Relaxed structures from a DFT study of interstitial O in amorphous In-Zn oxide (In:Zn = 1:2)

They can include metastable forms and reference structures, such as a clean host or a free molecule. Learned potentials proposed many of the starting structures, and made any amorphous part.

A periodic cell (In24O85Zn48), relaxed in r2SCAN:
157
Lattice="12.5277 0 0 0 12.5277 0 0 0 12.5277" pbc="T T T"
Zn 0.333 5.512 0.05
In 5.284 0.981 0.226
O 2.05 6.732 0.334
O 10.774 11.751 0.282
Zn 10.029 2.271 0.369
O 5.536 3.244 0.477
O 9.321 6.474 0.506
Zn 4.613 7.734 0.47
O 6.681 8.33 0.538
O 1.317 12.352 0.685
O 7.317 1.088 0.79
O 11.543 9.075 0.95
O 8.932 3.778 1.028
In 2.875 2.848 1.146
O 7.962 10.793 1.1
Zn 5.171 5.115 1.324
Zn 12.15 0.214 1.416
In 0.998 9.558 1.74
In 7.149 3.088 1.844
O 11.04 1.68 1.909
Zn 12.231 3.358 1.861
O 3.051 10.385 1.883
Zn 10.437 10.52 1.926
O 3.972 1.116 1.977
O 0.101 5.342 2.005
Zn 7.675 9.065 2.148
O 3.56 4.53 2.24
Zn 8.826 5.537 2.162
Zn 2.486 12.305 2.231
O 1.281 2.285 2.315
O 4.226 7.332 2.316
O 6.824 5.341 2.357
In 2.181 6.22 2.403
In 7.829 12.499 2.477
O 12.29 11.034 2.648
O 1.76 8.225 3.143
O 9.405 9.316 3.087
Zn 3.697 9.012 3.203
O 6.01 12.107 3.238
O 8.306 2.001 3.313
O 9.657 12.102 3.345
Zn 5.791 6.727 3.39
O 6.631 8.43 3.619
O 5.839 2.963 3.706
O 9.872 5.891 3.712
In 4.748 1.168 3.917
In 10.328 1.614 3.937
Zn 10.268 7.856 3.936
Zn 4.229 4.148 4.048
O 1.908 0.012 4.133
O 11.858 3.21 4.089
In 12.018 5.407 4.057
O 1.652 5.36 4.285
In 1.207 2.074 4.38
Zn 9.227 10.691 4.584
In 12.461 11.387 4.65
Zn 5.823 10.877 4.678
O 11.93 7.455 4.836
O 3.328 2.585 4.873
O 4.612 5.874 4.947
O 4.282 9.695 4.924
In 7.54 2.938 5.045
Zn 1.101 8.355 4.976
O 11.663 0.633 5.346
Zn 7.491 8.64 5.279
O 7.484 4.96 5.601
O 1.221 10.15 5.601
O 7.546 10.652 5.632
O 4.705 12.411 5.559
O 9.199 7.879 5.657
In 2.915 11.341 5.714
O 9.536 2.648 5.761
Zn 2.669 5.834 5.807
O 10.732 10.509 5.782
In 9.308 5.816 5.979
O 11.246 5.155 6.125
Zn 11.47 3.21 6.189
O 0.876 2.617 6.418
In 5.937 6.009 6.531
O 6.893 1.799 6.632
O 1.64 7.298 6.598
Zn 12.244 6.784 6.843
O 6.475 8.015 6.819
Zn 4.765 8.943 6.771
Zn 10.154 9.009 6.89
Zn 10.876 12.099 6.924
In 2.912 2.665 6.961
Zn 5.425 0.583 7.178
O 2.319 0.373 7.259
O 2.991 4.761 7.42
O 3.396 10.083 7.483
Zn 9.129 1.948 7.586
In 7.784 11.25 7.692
O 9.318 0.047 7.886
Zn 6.338 3.095 8.013
Zn 2.43 8.298 8.013
In 0.426 1.238 8.107
O 4.597 2.126 8.082
O 11.161 2.361 8.071
O 8.885 6.36 8.143
O 11.445 8.253 8.089
O 12.518 11.695 8.091
O 4.266 7.458 8.206
O 6.073 4.988 8.28
O 8.772 9.529 8.25
O 5.903 11.647 8.353
O 12.261 5.682 8.536
Zn 7.67 7.9 8.478
Zn 1.58 5.358 8.725
In 2.164 11.266 8.657
Zn 12.126 9.892 8.847
Zn 4.221 5.478 8.866
O 8.056 2.88 8.98
Zn 11.434 3.975 9.005
O 1.947 2.477 9.059
Zn 8.304 4.831 9.248
O 1.442 9.33 9.36
O 1.081 3.575 9.534
In 10.797 6.834 9.578
O 2.54 6.443 10.01
Zn 4.784 8.051 9.953
In 3.913 2.132 10.064
O 10.168 4.864 10.146
Zn 9.328 9.862 10.123
Zn 5.195 11.98 10.08
O 3.176 12.311 10.106
O 6.692 8.271 10.195
O 4.249 4.155 10.327
O 11.093 10.707 10.297
Zn 7.802 1.652 10.462
O 0.211 1.055 10.553
Zn 11.054 0.137 10.746
O 5.904 1.279 10.651
O 9.529 8.048 10.843
O 7.99 11.131 10.761
O 7.591 5.116 11.063
In 1.649 7.994 11.155
O 9.471 1.214 11.326
Zn 0.4 2.878 11.334
O 12.195 6.957 11.323
Zn 5.868 4.393 11.356
Zn 1.856 0.343 11.495
O 3.892 8.763 11.494
Zn 3.07 5.329 11.603
In 7.732 7.083 11.687
O 3.333 1.64 11.986
Zn 9.695 4.733 12.005
In 6.681 10.086 11.958
Zn 11.958 10.33 11.977
O 5.049 11.405 12.016
O 4.924 6.011 12.16
O 1.347 9.821 12.168
O 1.741 4.005 12.281
Zn 8.858 12.066 12.283
O 11.516 3.659 12.418
Zn 3.329 10.424 12.438
Zn 10.749 7.66 12.521

A periodic cell (In24O85Zn48), relaxed in HSE06:
157
Lattice="12.5277 0 0 0 12.5277 0 0 0 12.5277" pbc="T T T"
Zn 0.343 5.509 0.064
In 5.279 1.006 0.222
O 2.041 6.729 0.343
O 10.777 11.748 0.293
Zn 10.036 2.283 0.38
O 5.558 3.25 0.469
O 9.309 6.488 0.5
Zn 4.627 7.725 0.472
O 6.698 8.344 0.519
O 1.328 12.36 0.679
O 7.294 1.089 0.812
O 8.917 3.78 1.013
O 11.54 9.072 0.959
In 2.863 2.845 1.149
O 7.954 10.811 1.139
Zn 5.165 5.092 1.327
Zn 12.157 0.207 1.416
In 0.992 9.558 1.742
In 7.151 3.088 1.842
O 11.049 1.678 1.915
Zn 12.236 3.357 1.874
O 3.037 10.386 1.886
Zn 10.446 10.519 1.94
O 3.977 1.127 1.975
O 0.108 5.338 2.02
O 3.549 4.519 2.238
Zn 8.823 5.533 2.155
Zn 7.688 9.06 2.16
Zn 2.487 12.309 2.232
O 1.289 2.284 2.323
O 4.218 7.334 2.319
O 6.818 5.327 2.36
In 2.182 6.222 2.403
In 7.821 12.519 2.492
O 12.298 11.031 2.655
O 1.746 8.225 3.131
O 9.415 9.316 3.097
Zn 3.677 9.014 3.204
O 8.321 2.018 3.302
O 6.018 12.131 3.262
Zn 5.785 6.726 3.377
O 9.638 12.114 3.354
O 6.645 8.411 3.616
O 5.849 2.947 3.704
O 9.89 5.887 3.699
In 4.745 1.174 3.914
In 10.335 1.607 3.93
Zn 10.269 7.844 3.94
Zn 4.236 4.136 4.038
O 1.907 0.017 4.137
O 11.873 3.201 4.091
In 12.03 5.405 4.063
O 1.657 5.392 4.284
In 1.219 2.066 4.378
Zn 9.237 10.692 4.587
In 12.465 11.391 4.647
Zn 5.811 10.892 4.686
O 11.929 7.442 4.849
O 3.33 2.585 4.881
O 4.281 9.696 4.924
In 7.553 2.918 5.035
O 4.625 5.853 4.951
Zn 1.097 8.349 4.973
O 11.66 0.621 5.333
Zn 7.486 8.634 5.285
O 7.532 4.935 5.576
O 1.228 10.157 5.566
O 7.541 10.641 5.627
O 4.682 12.42 5.551
O 9.539 2.61 5.749
O 9.196 7.869 5.657
In 2.909 11.342 5.72
Zn 2.675 5.845 5.814
O 10.739 10.504 5.784
In 9.33 5.817 5.967
O 11.249 5.138 6.114
Zn 11.473 3.189 6.171
O 0.89 2.591 6.408
In 5.99 5.973 6.483
O 6.868 1.811 6.61
O 1.646 7.31 6.603
Zn 12.248 6.787 6.843
O 6.453 7.976 6.798
Zn 4.733 8.907 6.76
Zn 10.148 9.002 6.893
Zn 10.881 12.093 6.923
In 2.908 2.67 6.961
Zn 5.41 0.586 7.171
O 2.316 0.363 7.269
O 2.967 4.754 7.42
O 3.386 10.093 7.477
Zn 9.136 1.937 7.579
In 7.779 11.242 7.669
O 9.302 0.034 7.86
Zn 6.332 3.084 8.008
Zn 2.417 8.304 8.035
In 0.44 1.235 8.099
O 4.575 2.124 8.089
O 11.18 2.354 8.062
O 8.883 6.338 8.114
O 11.437 8.258 8.102
O 12.518 11.709 8.105
O 6.052 4.977 8.229
O 4.247 7.485 8.235
O 8.75 9.529 8.24
O 5.93 11.677 8.36
O 12.256 5.686 8.526
Zn 7.665 7.877 8.453
Zn 1.572 5.351 8.741
In 2.171 11.267 8.66
Zn 4.221 5.493 8.83
Zn 12.13 9.898 8.867
O 8.056 2.874 8.968
Zn 11.43 3.979 8.984
O 1.928 2.491 9.069
Zn 8.318 4.828 9.248
O 1.443 9.349 9.378
O 1.087 3.561 9.541
In 10.815 6.831 9.581
O 2.514 6.453 10.018
Zn 4.8 8.074 9.971
In 3.91 2.163 10.066
O 10.176 4.871 10.139
Zn 9.311 9.853 10.112
Zn 5.189 12.006 10.082
O 3.17 12.302 10.109
O 6.707 8.231 10.169
O 4.258 4.174 10.306
O 11.079 10.706 10.306
Zn 7.805 1.658 10.458
O 0.205 1.064 10.567
Zn 11.053 0.137 10.749
O 5.897 1.299 10.656
O 9.545 8.039 10.827
O 7.987 11.103 10.807
O 7.589 5.146 11.047
In 1.648 7.991 11.172
O 9.463 1.208 11.341
Zn 0.394 2.885 11.344
O 12.197 6.956 11.327
Zn 5.867 4.419 11.355
Zn 1.856 0.364 11.488
O 3.891 8.766 11.512
Zn 3.067 5.334 11.593
In 7.749 7.107 11.663
O 3.34 1.661 11.979
Zn 9.69 4.751 12.002
In 6.675 10.135 12.032
Zn 11.947 10.323 11.985
O 5.047 11.424 12.027
O 4.909 6.001 12.176
O 1.336 9.804 12.181
O 1.747 4 12.285
Zn 8.872 12.058 12.296
O 11.513 3.668 12.425
Zn 3.323 10.422 12.447
Zn 10.752 7.659 12.517

A periodic cell (In24O84Zn48), relaxed in r2SCAN:
156
Lattice="12.5277 0 0 0 12.5277 0 0 0 12.5277" pbc="T T T"
Zn 0.31 5.454 0.018
Zn 10.732 7.663 0.016
In 5.274 1.025 0.203
Zn 10.116 2.334 0.293
O 2.034 6.714 0.333
O 10.777 11.769 0.281
O 5.548 3.258 0.5
O 9.267 6.522 0.544
Zn 4.616 7.757 0.489
O 6.65 8.396 0.541
O 1.3 12.317 0.72
O 7.316 1.094 0.796
O 8.967 3.787 1.041
O 11.527 9.089 0.96
O 7.971 10.821 1.125
In 2.849 2.851 1.161
Zn 5.164 5.12 1.349
Zn 12.134 0.227 1.437
In 0.99 9.577 1.744
Zn 12.244 3.352 1.846
O 11.038 1.719 1.896
In 7.167 3.099 1.855
O 3.057 10.383 1.886
Zn 10.422 10.533 1.929
O 3.972 1.123 1.974
O 0.087 5.311 1.99
O 3.539 4.534 2.239
Zn 8.814 5.565 2.197
Zn 7.664 9.092 2.17
Zn 2.5 12.302 2.247
O 1.272 2.266 2.34
O 4.218 7.339 2.331
O 6.824 5.335 2.374
In 2.166 6.238 2.402
In 7.823 12.523 2.501
O 12.273 11.042 2.662
O 9.396 9.347 3.112
O 1.75 8.245 3.153
Zn 3.686 9.019 3.224
O 8.301 2.031 3.335
O 6.009 12.124 3.271
Zn 5.779 6.724 3.413
O 9.652 12.134 3.37
O 6.643 8.413 3.633
O 5.828 2.974 3.728
O 9.869 5.897 3.739
In 4.732 1.181 3.923
In 10.327 1.649 3.938
Zn 10.27 7.879 3.938
O 11.85 3.231 4.124
Zn 4.2 4.152 4.054
In 12.018 5.415 4.066
O 1.922 12.526 4.15
O 1.652 5.384 4.286
In 1.158 2.042 4.419
Zn 9.245 10.72 4.62
Zn 5.824 10.909 4.721
In 12.457 11.377 4.664
O 11.92 7.451 4.812
O 3.296 2.582 4.864
O 4.285 9.714 4.939
O 4.609 5.871 4.959
Zn 1.07 8.351 4.995
In 7.527 2.964 5.07
O 11.707 0.667 5.303
Zn 7.491 8.656 5.297
O 7.5 4.986 5.611
O 1.218 10.151 5.632
O 4.694 12.442 5.589
O 9.209 7.915 5.671
O 7.55 10.665 5.654
In 2.915 11.349 5.731
O 9.536 2.66 5.789
Zn 2.648 5.809 5.838
O 10.745 10.555 5.834
In 9.326 5.852 5.987
Zn 11.469 3.216 6.243
O 11.262 5.172 6.174
O 0.87 2.643 6.465
In 5.941 6.008 6.536
O 1.629 7.293 6.602
O 6.876 1.855 6.682
O 6.457 8.023 6.831
Zn 4.747 8.956 6.79
Zn 10.217 9.001 6.901
In 2.912 2.65 6.951
Zn 12.331 6.653 6.963
Zn 10.946 12.186 6.954
Zn 5.427 0.608 7.208
O 2.32 0.451 7.319
O 3.014 4.731 7.421
O 3.383 10.11 7.497
Zn 9.053 1.958 7.59
In 7.811 11.258 7.714
O 9.332 0.073 7.87
Zn 2.399 8.269 8.041
O 4.554 2.132 8.134
O 11.158 2.346 8.133
Zn 6.278 3.111 8.101
O 8.888 6.381 8.133
O 11.496 8.186 8.105
O 0.008 11.755 8.137
O 4.241 7.501 8.25
In 0.517 1.359 8.29
O 6.074 5.032 8.313
O 8.819 9.542 8.256
O 5.928 11.675 8.373
Zn 7.693 7.93 8.462
O 12.3 5.47 8.668
In 2.133 11.279 8.658
Zn 12.125 9.898 8.837
Zn 1.579 4.903 8.902
Zn 4.174 5.541 8.877
O 8.038 2.922 9.01
Zn 11.185 3.924 9.095
Zn 8.183 4.907 9.232
O 1.716 2.907 9.314
O 1.43 9.326 9.368
In 10.832 6.818 9.611
O 2.439 6.332 9.977
Zn 4.821 8.131 9.955
In 3.699 2.224 10.051
Zn 9.327 9.86 10.149
Zn 5.154 12.074 10.066
O 3.133 12.36 10.094
O 10.049 4.93 10.189
O 6.716 8.326 10.182
O 4.273 4.191 10.325
O 11.098 10.698 10.295
Zn 7.777 1.668 10.478
O 0.235 1.009 10.553
Zn 11.04 0.128 10.724
O 5.873 1.337 10.653
O 8.022 11.164 10.782
O 9.531 8.047 10.853
O 7.555 5.168 11.093
In 1.636 7.956 11.139
Zn 0.555 2.859 11.197
O 9.48 1.242 11.301
O 12.175 6.956 11.348
Zn 5.857 4.386 11.379
Zn 1.87 0.278 11.546
O 3.857 8.736 11.488
Zn 3.107 5.376 11.621
In 7.704 7.146 11.698
O 3.302 1.646 11.999
Zn 9.522 4.777 12.006
In 6.686 10.167 11.982
Zn 11.955 10.33 11.982
O 5.018 11.428 11.998
O 1.781 4.005 12.209
O 4.942 6.032 12.191
O 1.341 9.795 12.167
O 11.615 3.619 12.285
Zn 8.864 12.124 12.308
Zn 3.327 10.398 12.444

A periodic cell (In24O85Zn48, charge -1, net moment 1 μB), relaxed in r2SCAN:
157
Lattice="12.5277 0 0 0 12.5277 0 0 0 12.5277" pbc="T T T"
Zn 0.27 5.563 0.087
In 5.303 0.962 0.244
O 10.755 11.807 0.249
O 1.977 6.769 0.344
Zn 10.038 2.367 0.389
O 5.548 3.244 0.496
O 9.25 6.546 0.539
Zn 4.576 7.798 0.458
O 6.658 8.36 0.548
O 1.351 12.412 0.64
O 7.357 1.061 0.781
O 11.484 9.112 0.925
In 2.848 2.803 1.145
O 8.893 3.829 1.056
O 8.074 10.766 1.141
Zn 12.183 0.237 1.371
Zn 5.133 5.127 1.39
In 0.992 9.535 1.636
O 3.049 10.334 1.702
O 11.071 1.716 1.882
In 7.128 3.096 1.883
Zn 12.279 3.377 1.916
Zn 10.403 10.552 1.89
O 3.972 1.113 1.957
O 0.114 5.359 2.053
Zn 8.788 5.572 2.2
Zn 7.723 9.029 2.158
Zn 2.531 12.23 2.153
O 3.534 4.484 2.276
O 4.215 7.303 2.306
O 1.29 2.266 2.385
O 6.795 5.327 2.42
In 2.181 6.21 2.411
In 7.82 12.482 2.504
O 12.314 11.032 2.574
O 1.735 8.243 3.099
Zn 3.66 9.032 3.086
O 9.444 9.308 3.109
O 5.95 12.022 3.064
O 8.297 1.976 3.292
O 9.678 12.111 3.315
Zn 5.741 6.726 3.442
O 6.666 8.398 3.618
O 9.878 5.906 3.731
O 5.815 2.895 3.758
In 4.704 1.096 3.91
In 10.357 1.613 3.893
Zn 10.313 7.861 3.955
O 11.9 3.215 4.137
Zn 4.159 4.068 4.099
In 12.04 5.399 4.104
O 2.041 12.435 4.086
O 1.673 5.394 4.316
In 1.171 1.928 4.456
Zn 5.88 10.767 4.513
Zn 9.317 10.703 4.577
In 0.03 11.294 4.573
O 4.315 9.596 4.829
O 3.284 2.5 4.943
O 11.961 7.455 4.867
O 4.613 5.802 4.982
Zn 1.176 8.303 4.963
O 11.82 0.61 5.145
In 7.541 2.822 5.076
Zn 7.539 8.633 5.275
O 7.59 10.651 5.537
O 4.898 12.275 5.457
O 7.54 4.857 5.647
O 1.276 10.104 5.622
In 3.048 11.213 5.642
O 9.575 2.556 5.698
O 9.248 7.901 5.678
O 10.82 10.564 5.782
Zn 2.638 5.725 5.905
In 9.319 5.831 5.991
O 11.251 5.147 6.147
Zn 11.478 3.192 6.217
In 5.983 5.937 6.524
O 0.831 2.417 6.557
O 1.656 7.269 6.594
O 6.986 1.622 6.669
Zn 4.77 8.843 6.722
O 6.477 7.961 6.765
Zn 12.233 6.865 6.853
Zn 10.117 9.118 6.907
Zn 11.082 12.216 6.853
In 2.866 2.496 7.078
O 2.922 0.191 7.179
Zn 5.148 0.484 7.215
O 2.882 4.637 7.507
O 3.447 9.97 7.462
In 7.766 11.416 7.541
Zn 9.106 1.923 7.572
O 9.443 0.026 7.775
Zn 6.424 3.04 7.946
Zn 2.428 8.264 8.017
O 4.71 2.201 8.069
O 10.984 2.495 8.087
O 8.839 6.424 8.127
O 11.421 8.379 8.093
O 0.157 11.922 8.1
O 4.271 7.381 8.217
O 8.679 9.638 8.194
O 6.087 4.941 8.282
Zn 7.636 7.981 8.45
O 5.922 11.66 8.385
O 12.194 5.82 8.521
In 0.269 1.523 8.552
In 2.265 11.308 8.604
Zn 4.181 5.454 8.822
Zn 12.18 10.041 8.796
Zn 1.459 5.181 8.852
O 8.082 2.924 8.982
Zn 11.29 4.128 9.034
O 2.26 1.808 9.093
Zn 8.213 4.902 9.238
O 1.429 9.351 9.291
O 0.603 3.553 9.508
In 10.748 6.962 9.576
Zn 4.767 8.083 9.929
O 2.431 6.402 10.002
Zn 9.285 9.974 10.043
In 4.043 2.252 10.075
Zn 5.222 11.951 10.124
O 10.063 5.019 10.178
O 6.67 8.314 10.176
O 11.069 10.78 10.223
O 4.241 4.256 10.366
O 3.146 11.793 10.401
Zn 7.794 1.724 10.464
O 0.1 1.118 10.73
O 5.917 1.286 10.66
Zn 10.976 0.149 10.847
O 9.478 8.16 10.843
O 8.011 11.226 10.807
O 7.548 5.174 11.079
In 1.591 8.001 11.094
O 9.457 1.333 11.345
O 12.13 6.997 11.332
Zn 1.855 0.432 11.419
Zn 0.346 3.019 11.353
Zn 5.844 4.461 11.428
O 3.824 8.739 11.451
Zn 3.032 5.392 11.637
In 7.703 7.145 11.667
O 3.38 1.631 11.944
Zn 11.877 10.329 11.919
Zn 9.633 4.807 12.032
In 6.76 10.133 12.016
O 1.241 9.819 12.082
Zn 3.242 10.535 12.133
O 5.15 11.418 12.065
O 4.878 6.032 12.239
O 1.744 4.021 12.315
Zn 8.8 12.208 12.333
O 11.485 3.8 12.481
Zn 10.686 7.7 12.516

A periodic cell (In24O85Zn48, charge -1, net moment 1 μB), relaxed in HSE06:
157
Lattice="12.5277 0 0 0 12.5277 0 0 0 12.5277" pbc="T T T"
Zn 0.299 5.538 0.092
In 5.297 0.986 0.244
O 10.757 11.8 0.265
Zn 10.048 2.367 0.392
O 1.989 6.757 0.35
O 5.574 3.249 0.479
O 9.256 6.55 0.53
Zn 4.587 7.785 0.463
O 6.682 8.37 0.526
O 1.346 12.412 0.65
O 7.337 1.059 0.794
O 11.493 9.109 0.937
O 8.89 3.826 1.031
In 2.832 2.802 1.154
O 8.047 10.788 1.181
Zn 12.177 0.228 1.389
Zn 5.13 5.095 1.384
In 0.993 9.549 1.651
O 3.037 10.348 1.72
O 11.067 1.711 1.895
In 7.138 3.098 1.866
Zn 12.278 3.371 1.924
Zn 10.415 10.549 1.911
O 3.975 1.127 1.958
O 0.122 5.35 2.059
Zn 8.794 5.563 2.184
Zn 7.73 9.026 2.171
Zn 2.527 12.244 2.169
O 3.523 4.479 2.266
O 4.207 7.316 2.313
O 1.292 2.26 2.39
O 6.796 5.311 2.405
In 2.182 6.218 2.41
In 7.814 12.508 2.517
O 12.314 11.03 2.596
O 1.726 8.246 3.089
Zn 3.648 9.04 3.105
O 9.45 9.313 3.117
O 5.965 12.064 3.111
O 8.304 2.001 3.279
O 9.653 12.124 3.334
Zn 5.742 6.718 3.416
O 6.68 8.37 3.613
O 5.821 2.899 3.738
O 9.896 5.901 3.711
In 4.71 1.122 3.909
In 10.354 1.611 3.895
Zn 10.309 7.848 3.953
O 11.909 3.205 4.135
Zn 4.164 4.071 4.084
In 12.05 5.396 4.103
O 2.017 12.455 4.102
O 1.677 5.416 4.306
In 1.175 1.93 4.455
Zn 9.308 10.703 4.584
Zn 5.861 10.819 4.561
In 0.021 11.313 4.587
O 4.309 9.631 4.841
O 3.285 2.51 4.942
O 11.958 7.443 4.867
O 4.624 5.796 4.975
Zn 1.159 8.312 4.957
In 7.545 2.842 5.05
O 11.794 0.607 5.156
Zn 7.525 8.629 5.276
O 4.846 12.32 5.468
O 7.572 4.868 5.596
O 1.279 10.121 5.589
O 7.577 10.64 5.555
O 9.56 2.539 5.686
O 9.237 7.89 5.671
In 3.025 11.251 5.675
O 10.812 10.553 5.785
Zn 2.648 5.75 5.894
In 9.341 5.829 5.973
O 11.251 5.126 6.127
Zn 11.475 3.17 6.197
O 0.843 2.399 6.547
In 6.025 5.923 6.474
O 6.932 1.687 6.631
O 1.668 7.288 6.586
Zn 4.734 8.823 6.71
O 6.455 7.94 6.75
Zn 12.25 6.853 6.853
Zn 10.124 9.088 6.904
Zn 11.044 12.2 6.857
In 2.87 2.508 7.064
O 2.846 0.21 7.227
Zn 5.187 0.512 7.21
O 2.881 4.641 7.485
O 3.433 9.986 7.462
Zn 9.093 1.918 7.554
In 7.763 11.355 7.563
O 9.391 0.017 7.755
Zn 6.393 3.052 7.946
Zn 2.417 8.265 8.034
O 4.675 2.182 8.105
O 11 2.46 8.067
O 8.842 6.379 8.088
O 11.417 8.37 8.109
O 0.131 11.906 8.104
O 6.06 4.944 8.223
O 4.251 7.412 8.234
O 8.681 9.605 8.2
Zn 7.641 7.93 8.425
O 5.941 11.689 8.391
In 0.272 1.483 8.511
O 12.205 5.803 8.512
In 2.252 11.282 8.611
Zn 1.47 5.182 8.845
Zn 4.184 5.469 8.784
Zn 12.169 10.024 8.824
O 8.067 2.913 8.97
Zn 11.305 4.108 8.986
O 2.209 1.992 9.121
Zn 8.254 4.884 9.238
O 1.426 9.353 9.315
O 0.665 3.519 9.503
In 10.795 6.936 9.583
Zn 4.789 8.093 9.941
O 2.421 6.409 10.011
In 4.046 2.291 10.102
O 6.691 8.254 10.143
Zn 9.277 9.938 10.057
Zn 5.204 11.978 10.123
O 10.098 5.002 10.166
O 11.058 10.767 10.246
O 4.271 4.282 10.346
O 3.132 11.823 10.384
Zn 7.796 1.723 10.46
O 0.112 1.094 10.694
O 5.908 1.3 10.67
O 9.513 8.127 10.829
O 8.006 11.176 10.848
Zn 10.982 0.141 10.852
O 7.568 5.199 11.059
In 1.602 7.991 11.118
Zn 0.358 2.996 11.345
O 12.15 6.987 11.343
Zn 1.853 0.427 11.435
O 9.448 1.31 11.356
Zn 5.865 4.495 11.421
O 3.837 8.746 11.463
Zn 3.042 5.389 11.627
In 7.733 7.164 11.646
O 3.379 1.646 11.947
Zn 11.88 10.324 11.936
Zn 9.649 4.818 12.022
O 1.246 9.802 12.101
In 6.739 10.178 12.093
O 5.133 11.442 12.07
Zn 3.238 10.529 12.15
O 1.759 4.007 12.31
O 4.877 6.025 12.252
Zn 8.81 12.189 12.343
O 11.497 3.777 12.476
Zn 10.707 7.693 12.517

A periodic cell (In24O84Zn48), relaxed in r2SCAN:
156
Lattice="12.5277 0 0 0 12.5277 0 0 0 12.5277" pbc="T T T"
Zn 10.731 7.664 0.008
Zn 0.307 5.519 0.079
In 5.28 0.971 0.186
O 2.028 6.71 0.333
O 10.728 11.791 0.254
Zn 10.031 2.304 0.386
O 5.521 3.204 0.461
O 9.307 6.48 0.542
Zn 4.612 7.721 0.463
O 6.697 8.297 0.581
O 7.323 1.032 0.787
O 1.271 12.294 0.753
O 11.473 9.112 0.943
O 8.909 3.785 1.044
In 2.864 2.799 1.134
O 8.041 10.762 1.185
Zn 5.15 5.088 1.327
Zn 12.105 0.2 1.444
In 0.988 9.611 1.683
In 7.123 3.072 1.838
O 3.086 10.366 1.778
O 11.038 1.704 1.925
Zn 12.275 3.347 1.882
Zn 10.346 10.513 1.899
O 3.98 1.098 1.95
O 0.098 5.332 2.037
O 3.54 4.496 2.238
Zn 8.806 5.52 2.191
Zn 7.686 9.015 2.21
Zn 2.529 12.255 2.206
O 4.234 7.292 2.31
O 1.294 2.244 2.357
O 6.8 5.293 2.377
In 2.176 6.216 2.397
In 7.784 12.486 2.527
O 12.227 11.014 2.642
O 1.763 8.26 3.08
Zn 3.716 9.011 3.102
O 9.396 9.327 3.17
O 8.27 1.999 3.292
O 5.976 12.13 3.344
Zn 5.773 6.681 3.412
O 9.625 12.122 3.384
O 5.792 2.938 3.743
O 9.848 5.875 3.745
O 6.656 8.349 3.666
In 4.66 1.163 3.949
In 10.311 1.634 3.93
Zn 10.239 7.837 3.969
Zn 4.175 4.134 4.054
In 12.016 5.393 4.086
O 1.977 12.462 4.138
O 11.898 3.205 4.157
O 1.66 5.42 4.301
In 1.145 1.959 4.427
Zn 9.223 10.721 4.637
In 12.384 11.309 4.637
O 11.908 7.444 4.849
Zn 5.826 10.918 4.788
O 3.259 2.576 4.892
Zn 1.102 8.292 4.897
O 4.326 9.637 4.889
In 7.524 2.925 5.034
O 4.596 5.844 4.974
O 11.745 0.648 5.233
Zn 7.486 8.647 5.328
In 2.928 11.122 5.533
O 1.159 10.088 5.579
O 9.535 2.637 5.713
O 7.492 4.923 5.691
O 9.194 7.878 5.707
O 7.538 10.664 5.69
O 4.569 12.445 5.659
Zn 2.656 5.841 5.853
O 10.713 10.601 5.872
In 9.324 5.806 6.02
O 11.262 5.134 6.139
Zn 11.491 3.182 6.231
O 0.924 2.397 6.535
In 5.944 6.043 6.527
O 1.653 7.348 6.553
O 6.983 1.785 6.669
Zn 12.258 6.822 6.855
O 6.442 8.049 6.865
Zn 4.733 8.991 6.87
Zn 10.134 9.05 6.917
Zn 11.015 12.265 6.945
In 2.918 2.72 6.986
Zn 5.477 0.631 7.203
O 3.349 10.262 7.44
O 2.887 4.762 7.479
Zn 9.096 1.965 7.566
In 7.826 11.303 7.741
O 9.388 0.07 7.885
O 4.693 2.278 7.98
Zn 6.389 3.222 7.976
Zn 2.335 8.333 8.008
O 0.2 11.87 8.037
O 11.062 2.419 8.057
O 11.457 8.343 8.097
O 8.876 6.38 8.166
O 4.178 7.594 8.242
O 5.976 5.093 8.31
O 8.75 9.547 8.282
O 5.92 11.684 8.392
In 0.405 1.496 8.529
O 12.232 5.774 8.522
Zn 7.663 7.915 8.509
O 2.497 1.04 8.581
Zn 12.173 10.015 8.769
In 2.207 11.353 8.787
Zn 1.465 5.151 8.905
Zn 4.123 5.534 8.888
O 8.048 2.942 8.978
Zn 11.415 4.035 9.062
Zn 8.344 4.865 9.3
O 1.428 9.351 9.349
O 0.803 3.403 9.477
In 10.808 6.904 9.585
In 3.883 2.093 9.946
O 2.501 6.368 10.01
Zn 4.795 8.106 9.972
Zn 9.364 9.892 10.131
O 10.159 4.94 10.2
O 6.695 8.287 10.234
O 11.116 10.768 10.233
Zn 5.234 11.895 10.161
O 4.174 4.103 10.309
Zn 7.765 1.705 10.436
O 5.86 1.272 10.6
O 3.178 11.685 10.557
O 0.188 1.021 10.699
Zn 10.989 0.147 10.842
O 8.038 11.156 10.801
O 9.515 8.074 10.867
O 7.541 5.103 11.076
In 1.639 7.974 11.137
O 9.432 1.297 11.325
Zn 0.401 2.949 11.326
Zn 5.81 4.371 11.315
O 12.181 6.961 11.346
O 3.852 8.71 11.507
Zn 1.83 0.29 11.563
Zn 3.053 5.313 11.633
In 7.727 7.057 11.704
O 3.308 1.593 11.895
Zn 11.901 10.318 11.942
In 6.795 10.057 12.021
Zn 9.729 4.754 12.054
O 1.265 9.783 12.132
O 5.225 11.39 12.106
O 4.904 5.976 12.164
Zn 3.316 10.478 12.245
O 1.742 3.993 12.32
Zn 8.778 12.182 12.332
O 11.519 3.691 12.464
